Relaxed crystal structures

Bi3TeSe2 (P-3m1), relaxed in r2SCAN+rVV10:
{"group": "P-3m1", "cell": {"a": 4.281, "c": 23.92}, "sites": [["Bi", "2c", 0, 0, 0.1387], ["Bi", "2d", "1/3", "2/3", 0.2936], ["Bi", "2d", "1/3", "2/3", 0.5359], ["Te", "2d", "1/3", "2/3", 0.0649], ["Se", "2c", 0, 0, 0.3563], ["Se", "2d", "1/3", "2/3", 0.7834]]}
